Relaxed structures: Pmmn TaNi3(010) on F-43m AlSb(110)

3 cells of TaNi3(010) on 2 of AlSb(110), with [001] along [1-10]; the film is strained by −2.1% and −3.0% in the plane and +2.4% along its normal. The learned potential PET-MAD placed the film on the substrate, for up to three pairs of terminations. DFT then relaxed up to 6 Å on each side of the interface, with the rest of the substrate held and the rest of the film rigid, and the same atoms of each slab alone.

The interface (22 Al, 45 Ni, 22 Sb and 15 Ta atoms), relaxed in r2SCAN+rVV10:
104
Lattice="4.3594 0 0 0 12.3304 0 0 0 48" pbc="T T F"
Sb 2.175 1.735 6.519
Sb 2.175 7.9 6.519
Al 4.353 0.486 7.329
Al 4.353 6.652 7.329
Al 2.182 3.056 8.847
Al 2.182 9.221 8.847
Sb 0.002 4.606 8.985
Sb 0.002 10.772 8.985
Al 4.359 0.02 11.145
Sb 2.181 1.57 11.099
Al 4.359 6.186 11.145
Sb 2.181 7.736 11.099
Al 2.18 3.083 13.302
Sb 0 4.624 13.302
Al 2.18 9.248 13.302
Sb 0 10.789 13.302
Al 0 0 15.482
Sb 2.18 1.541 15.482
Al 0 6.165 15.482
Sb 2.18 7.707 15.482
Al 2.18 3.083 17.661
Sb 0 4.624 17.661
Al 2.18 9.248 17.661
Sb 0 10.789 17.661
Al 0 0 19.841
Sb 2.18 1.541 19.841
Al 0 6.165 19.841
Sb 2.18 7.707 19.841
Al 2.18 3.083 22.021
Sb 0 4.624 22.021
Al 2.18 9.248 22.021
Sb 0 10.789 22.021
Sb 2.167 1.314 24.044
Al 4.335 6.374 24.094
Sb 2.151 7.896 24.303
Al 4.344 12.143 24.298
Al 2.22 3.174 25.826
Sb 0.04 4.626 26.052
Al 2.149 9.249 26.716
Sb 4.315 10.844 26.703
Sb 2.369 2.384 28.361
Sb 2.495 7.027 28.356
Al 4.199 4.767 28.72
Al 4.042 0.213 28.868
Ni 0.306 2.575 29.835
Ni 1.969 4.61 29.844
Ni 0.426 6.747 29.919
Ni 1.849 0.486 29.981
Ni 1.922 8.802 30.013
Ni 0.518 10.698 30.058
Ni 4.163 4.632 31.188
Ni 4.173 8.724 31.217
Ni 4.116 0.539 31.258
Ta 2.563 2.586 31.269
Ta 2.62 6.69 31.263
Ta 2.693 10.802 31.279
Ni 0.405 2.576 32.509
Ni 1.856 4.633 32.535
Ni 0.435 6.675 32.526
Ni 1.852 0.532 32.564
Ni 1.866 8.735 32.563
Ni 0.465 10.784 32.573
Ta 4.004 0.521 33.829
Ni 2.495 2.582 33.825
Ta 4.013 4.629 33.802
Ni 2.508 6.681 33.83
Ta 4.015 8.728 33.815
Ni 2.546 10.792 33.836
Ni 1.856 0.523 35.116
Ni 0.43 2.581 35.122
Ni 1.858 4.632 35.109
Ni 0.431 6.678 35.127
Ni 1.861 8.734 35.115
Ni 0.447 10.796 35.126
Ni 4.128 0.521 36.412
Ta 2.639 2.575 36.412
Ni 4.128 4.631 36.412
Ta 2.639 6.685 36.412
Ni 4.128 8.741 36.412
Ta 2.639 10.795 36.412
Ni 1.853 0.52 37.706
Ni 0.443 2.575 37.686
Ni 1.853 4.63 37.706
Ni 0.443 6.685 37.686
Ni 1.853 8.74 37.706
Ni 0.443 10.795 37.686
Ta 4.005 0.52 39.009
Ni 2.528 2.575 39.002
Ta 4.005 4.63 39.009
Ni 2.528 6.685 39.002
Ta 4.005 8.74 39.009
Ni 2.528 10.795 39.002
Ni 1.829 0.52 40.293
Ni 0.448 2.575 40.299
Ni 1.829 4.63 40.293
Ni 0.448 6.685 40.299
Ni 1.829 8.74 40.293
Ni 0.448 10.795 40.299
Ta 2.674 2.575 41.441
Ta 2.674 6.685 41.441
Ta 2.674 10.796 41.441
Ni 4.088 0.519 41.529
Ni 4.088 4.629 41.529
Ni 4.088 8.74 41.529

The strained slab of Pmmn TaNi3(010) alone (45 Ni and 15 Ta atoms), relaxed in r2SCAN+rVV10:
60
Lattice="4.3594 0 0 0 12.3304 0 0 0 25.6" pbc="T T F"
Ni 0.434 2.574 7.035
Ni 0.434 6.684 7.035
Ni 0.434 10.794 7.035
Ni 1.886 0.518 7.063
Ni 1.886 4.629 7.063
Ni 1.886 8.739 7.063
Ni 4.143 0.519 8.165
Ni 4.143 4.629 8.165
Ni 4.143 8.739 8.165
Ta 2.631 2.574 8.282
Ta 2.631 6.684 8.282
Ta 2.631 10.794 8.282
Ni 1.837 0.519 9.585
Ni 0.432 2.574 9.561
Ni 1.837 4.629 9.585
Ni 0.432 6.684 9.561
Ni 1.837 8.739 9.585
Ni 0.432 10.794 9.561
Ta 3.995 0.519 10.826
Ni 2.515 2.574 10.835
Ta 3.995 4.629 10.826
Ni 2.515 6.684 10.835
Ta 3.995 8.739 10.826
Ni 2.515 10.794 10.835
Ni 1.842 0.518 12.122
Ni 0.428 2.574 12.131
Ni 1.842 4.629 12.122
Ni 0.428 6.684 12.131
Ni 1.842 8.739 12.122
Ni 0.428 10.794 12.131
Ni 4.116 0.519 13.417
Ta 2.628 2.573 13.416
Ni 4.116 4.629 13.417
Ta 2.628 6.683 13.416
Ni 4.116 8.739 13.417
Ta 2.628 10.794 13.416
Ni 1.842 0.518 14.711
Ni 0.431 2.573 14.69
Ni 1.842 4.628 14.711
Ni 0.431 6.683 14.69
Ni 1.842 8.739 14.711
Ni 0.431 10.793 14.69
Ta 3.993 0.518 16.014
Ni 2.516 2.573 16.007
Ta 3.993 4.628 16.014
Ni 2.516 6.683 16.007
Ta 3.993 8.739 16.014
Ni 2.516 10.794 16.007
Ni 1.817 0.518 17.297
Ni 0.437 2.573 17.303
Ni 1.817 4.628 17.297
Ni 0.437 6.683 17.303
Ni 1.817 8.738 17.297
Ni 0.437 10.793 17.303
Ta 2.662 2.574 18.446
Ta 2.662 6.684 18.446
Ta 2.662 10.794 18.446
Ni 4.076 0.517 18.534
Ni 4.076 4.628 18.534
Ni 4.076 8.738 18.534

The interface (22 Al, 45 Ni, 22 Sb and 15 Ta atoms), relaxed in r2SCAN+rVV10:
104
Lattice="4.3594 0 0 0 12.3304 0 0 0 50.4" pbc="T T F"
Sb 2.175 1.735 7.521
Sb 2.175 7.9 7.521
Al 4.353 0.486 8.332
Al 4.353 6.652 8.332
Al 2.182 3.056 9.849
Al 2.182 9.221 9.849
Sb 0.002 4.606 9.988
Sb 0.002 10.772 9.988
Al 4.359 0.02 12.147
Sb 2.181 1.57 12.102
Al 4.359 6.186 12.147
Sb 2.181 7.736 12.102
Al 2.18 3.083 14.305
Sb 0 4.624 14.305
Al 2.18 9.248 14.305
Sb 0 10.789 14.305
Al 0 0 16.484
Sb 2.18 1.541 16.484
Al 0 6.165 16.484
Sb 2.18 7.707 16.484
Al 2.18 3.083 18.664
Sb 0 4.624 18.664
Al 2.18 9.248 18.664
Sb 0 10.789 18.664
Al 0 0 20.844
Sb 2.18 1.541 20.844
Al 0 6.165 20.844
Sb 2.18 7.707 20.844
Al 2.18 3.083 23.023
Sb 0 4.624 23.023
Al 2.18 9.248 23.023
Sb 0 10.789 23.023
Sb 2.236 1.494 25.165
Al 4.312 6.162 25.203
Sb 2.134 7.686 25.159
Al 0.057 12.299 25.234
Al 2.058 3.05 27.289
Al 2.258 9.275 27.266
Sb 4.282 4.629 27.385
Sb 0.058 10.804 27.466
Sb 2.823 7.747 29.391
Sb 1.121 1.811 29.533
Al 0.848 5.547 29.771
Al 4.031 11.775 30.013
Ni 0.732 7.722 30.927
Ni 1.817 12.046 31.146
Ni 1.531 3.766 31.263
Ta 3.235 1.883 31.41
Ta 2.874 9.653 31.5
Ta 2.952 5.878 31.557
Ni 3.907 11.962 32.516
Ni 0.817 9.88 32.601
Ni 0.991 1.715 32.666
Ni 3.844 3.811 32.73
Ni 0.842 5.837 32.703
Ni 3.856 7.854 32.893
Ta 1.703 11.966 33.84
Ni 3.231 1.68 33.931
Ta 1.696 3.749 33.958
Ni 3.123 5.825 34.037
Ta 1.668 7.888 33.981
Ni 3.139 9.947 33.972
Ni 0.93 1.676 35.247
Ni 3.853 11.977 35.19
Ni 3.847 3.746 35.271
Ni 0.878 5.805 35.283
Ni 3.827 7.876 35.325
Ni 0.885 9.946 35.257
Ta 3.067 1.693 36.532
Ta 3.041 9.939 36.544
Ni 1.555 11.981 36.525
Ni 1.571 3.74 36.557
Ta 3.032 5.806 36.572
Ni 1.571 7.878 36.559
Ni 0.893 1.701 37.834
Ni 3.837 3.759 37.847
Ni 0.893 5.811 37.834
Ni 3.837 7.869 37.847
Ni 0.893 9.921 37.834
Ni 3.837 11.979 37.847
Ni 3.168 1.703 39.12
Ta 1.676 3.757 39.143
Ni 3.168 5.814 39.12
Ta 1.676 7.867 39.143
Ni 3.168 9.924 39.12
Ta 1.676 11.977 39.143
Ni 0.905 1.702 40.394
Ni 3.834 3.758 40.375
Ni 0.905 5.812 40.394
Ni 3.834 7.868 40.375
Ni 0.905 9.922 40.394
Ni 3.834 11.978 40.375
Ta 3.068 1.703 41.681
Ta 3.068 5.813 41.681
Ta 3.068 9.924 41.681
Ni 1.531 3.757 41.763
Ni 1.531 7.867 41.763
Ni 1.531 11.977 41.763
Ni 0.895 1.702 42.907
Ni 3.777 3.758 42.903
Ni 0.895 5.812 42.907
Ni 3.777 7.868 42.903
Ni 0.895 9.923 42.907
Ni 3.777 11.978 42.903

The strained slab of Pmmn TaNi3(010) alone (45 Ni and 15 Ta atoms), relaxed in r2SCAN+rVV10:
60
Lattice="4.3594 0 0 0 12.3304 0 0 0 25.6" pbc="T T F"
Ni 1.601 3.751 7.014
Ni 1.601 7.861 7.014
Ni 1.601 11.971 7.014
Ta 2.995 1.696 7.169
Ta 2.995 5.806 7.169
Ta 2.995 9.916 7.169
Ni 0.881 1.696 8.305
Ni 3.874 3.751 8.283
Ni 0.881 5.806 8.305
Ni 3.874 7.861 8.284
Ni 0.881 9.916 8.305
Ni 3.874 11.971 8.284
Ni 3.175 1.696 9.592
Ta 1.7 3.751 9.552
Ni 3.175 5.806 9.592
Ta 1.7 7.861 9.553
Ni 3.175 9.916 9.592
Ta 1.7 11.972 9.553
Ni 0.901 1.696 10.902
Ni 3.857 3.751 10.882
Ni 0.901 5.806 10.902
Ni 3.857 7.862 10.882
Ni 0.901 9.916 10.902
Ni 3.857 11.972 10.882
Ta 3.058 1.697 12.18
Ni 1.579 3.751 12.172
Ta 3.058 5.807 12.18
Ni 1.579 7.861 12.172
Ta 3.058 9.917 12.18
Ni 1.579 11.971 12.172
Ni 0.905 1.694 13.461
Ni 3.849 3.753 13.474
Ni 0.905 5.805 13.461
Ni 3.849 7.863 13.474
Ni 0.905 9.915 13.461
Ni 3.849 11.973 13.474
Ni 3.179 1.697 14.747
Ni 3.179 5.807 14.747
Ni 3.179 9.918 14.747
Ta 1.687 3.751 14.77
Ta 1.687 7.861 14.77
Ta 1.687 11.971 14.77
Ni 0.917 1.696 16.02
Ni 3.846 3.752 16.001
Ni 0.917 5.806 16.02
Ni 3.846 7.862 16.001
Ni 0.917 9.916 16.02
Ni 3.846 11.972 16.001
Ta 3.079 1.697 17.308
Ta 3.079 5.807 17.308
Ta 3.079 9.917 17.308
Ni 1.542 3.751 17.39
Ni 1.542 7.861 17.39
Ni 1.542 11.971 17.39
Ni 0.907 1.696 18.533
Ni 3.789 3.751 18.529
Ni 0.907 5.806 18.533
Ni 3.789 7.862 18.529
Ni 0.907 9.916 18.533
Ni 3.789 11.972 18.529

The interface (22 Al, 45 Ni, 22 Sb and 15 Ta atoms), relaxed in r2SCAN+rVV10:
104
Lattice="4.3594 0 0 0 12.3304 0 0 0 50.4" pbc="T T F"
Sb 2.175 1.735 7.246
Sb 2.175 7.9 7.246
Al 4.353 0.486 8.056
Al 4.353 6.652 8.056
Al 2.182 3.056 9.574
Al 2.182 9.221 9.574
Sb 0.002 4.606 9.713
Sb 0.002 10.772 9.713
Sb 2.181 1.57 11.827
Sb 2.181 7.736 11.827
Al 4.359 0.02 11.872
Al 4.359 6.186 11.872
Al 2.18 3.083 14.029
Sb 0 4.624 14.029
Al 2.18 9.248 14.029
Sb 0 10.789 14.029
Al 0 0 16.209
Sb 2.18 1.541 16.209
Al 0 6.165 16.209
Sb 2.18 7.707 16.209
Al 2.18 3.083 18.389
Sb 0 4.624 18.389
Al 2.18 9.248 18.389
Sb 0 10.789 18.389
Al 0 0 20.568
Sb 2.18 1.541 20.568
Al 0 6.165 20.568
Sb 2.18 7.707 20.568
Al 2.18 3.083 22.748
Sb 0 4.624 22.748
Al 2.18 9.248 22.748
Sb 0 10.789 22.748
Sb 2.142 1.482 24.901
Al 0.026 6.211 24.875
Sb 2.214 7.745 24.948
Al 4.331 12.3 24.935
Sb 4.297 4.526 26.908
Al 2.131 3 27.073
Al 2.144 9.283 27.142
Sb 0.006 10.859 27.198
Al 3.718 5.675 29.187
Sb 1.642 7.594 29.187
Al 0.99 11.872 29.52
Sb 2.224 2.009 29.608
Ni 3.799 7.745 30.495
Ni 3.617 3.862 30.69
Ni 3.291 11.964 30.666
Ta 0.003 1.651 31.689
Ni 1.518 3.678 31.703
Ni 1.574 7.914 31.755
Ta 4.245 9.847 31.848
Ni 1.303 11.848 31.847
Ta 0.135 5.791 31.933
Ni 2.143 1.614 33.043
Ni 3.592 3.664 33.127
Ni 2.249 5.736 33.139
Ni 3.58 7.811 33.137
Ni 3.492 11.926 33.142
Ni 2.118 9.878 33.16
Ta 1.395 3.678 34.35
Ni 4.223 1.643 34.36
Ni 4.306 5.74 34.431
Ta 1.389 7.807 34.381
Ni 4.224 9.858 34.396
Ta 1.323 11.926 34.416
Ni 2.159 1.646 35.695
Ni 3.591 3.687 35.674
Ni 2.179 5.742 35.711
Ni 3.582 7.808 35.691
Ni 2.154 9.864 35.715
Ni 3.557 11.922 35.694
Ta 0.007 1.641 36.985
Ni 1.495 3.697 36.986
Ta 0.007 5.751 36.985
Ni 1.495 7.807 36.986
Ta 0.007 9.861 36.985
Ni 1.495 11.917 36.986
Ni 2.166 1.64 38.259
Ni 3.578 3.696 38.281
Ni 2.166 5.75 38.259
Ni 3.578 7.806 38.281
Ni 2.166 9.86 38.259
Ni 3.578 11.916 38.281
Ni 4.257 1.64 39.565
Ta 1.372 3.695 39.576
Ni 4.257 5.751 39.565
Ta 1.372 7.805 39.576
Ni 4.257 9.861 39.565
Ta 1.372 11.916 39.576
Ni 3.543 3.695 40.799
Ni 3.543 7.805 40.799
Ni 3.543 11.915 40.799
Ni 2.174 1.64 40.86
Ni 2.174 5.75 40.86
Ni 2.174 9.861 40.86
Ta 0.037 1.639 42.078
Ta 0.037 5.749 42.078
Ta 0.037 9.859 42.078
Ni 1.453 3.695 42.184
Ni 1.453 7.805 42.184
Ni 1.453 11.915 42.184
Ni 3.536 3.694 43.195
Ni 3.536 7.804 43.195
Ni 3.536 11.914 43.195

The strained slab of Pmmn TaNi3(010) alone (45 Ni and 15 Ta atoms), relaxed in r2SCAN+rVV10:
60
Lattice="4.3594 0 0 0 12.3304 0 0 0 25.6" pbc="T T F"
Ni 3.546 3.676 6.587
Ni 3.546 7.785 6.587
Ni 3.546 11.895 6.586
Ni 1.457 3.675 7.575
Ni 1.457 7.786 7.576
Ni 1.457 11.896 7.575
Ta 0.06 1.62 7.705
Ta 0.061 5.73 7.705
Ta 0.061 9.84 7.705
Ni 2.184 1.62 8.907
Ni 2.185 5.73 8.907
Ni 2.185 9.841 8.907
Ni 3.539 3.675 8.976
Ni 3.539 7.786 8.977
Ni 3.539 11.896 8.977
Ni 4.257 1.621 10.21
Ta 1.365 3.676 10.195
Ni 4.257 5.731 10.21
Ta 1.365 7.786 10.195
Ni 4.257 9.841 10.21
Ta 1.364 11.896 10.195
Ni 2.168 1.621 11.518
Ni 3.576 3.676 11.501
Ni 2.168 5.731 11.518
Ni 3.576 7.786 11.501
Ni 2.168 9.841 11.518
Ni 3.576 11.896 11.501
Ta 0.007 1.621 12.799
Ni 1.496 3.676 12.799
Ta 0.007 5.731 12.799
Ni 1.496 7.787 12.799
Ta 0.007 9.841 12.799
Ni 1.496 11.897 12.799
Ni 2.166 1.619 14.072
Ni 3.579 3.676 14.094
Ni 2.166 5.73 14.072
Ni 3.579 7.786 14.094
Ni 2.166 9.84 14.072
Ni 3.579 11.896 14.094
Ni 4.258 1.62 15.378
Ta 1.373 3.675 15.39
Ni 4.258 5.73 15.378
Ta 1.373 7.785 15.39
Ni 4.258 9.84 15.378
Ta 1.373 11.895 15.39
Ni 3.543 3.674 16.612
Ni 3.543 7.784 16.612
Ni 3.543 11.894 16.612
Ni 2.174 1.62 16.673
Ni 2.174 5.73 16.673
Ni 2.174 9.84 16.673
Ta 0.037 1.618 17.891
Ta 0.037 5.728 17.891
Ta 0.037 9.838 17.891
Ni 1.454 3.674 17.997
Ni 1.454 7.784 17.997
Ni 1.454 11.894 17.997
Ni 3.537 3.673 19.008
Ni 3.537 7.784 19.008
Ni 3.537 11.894 19.008
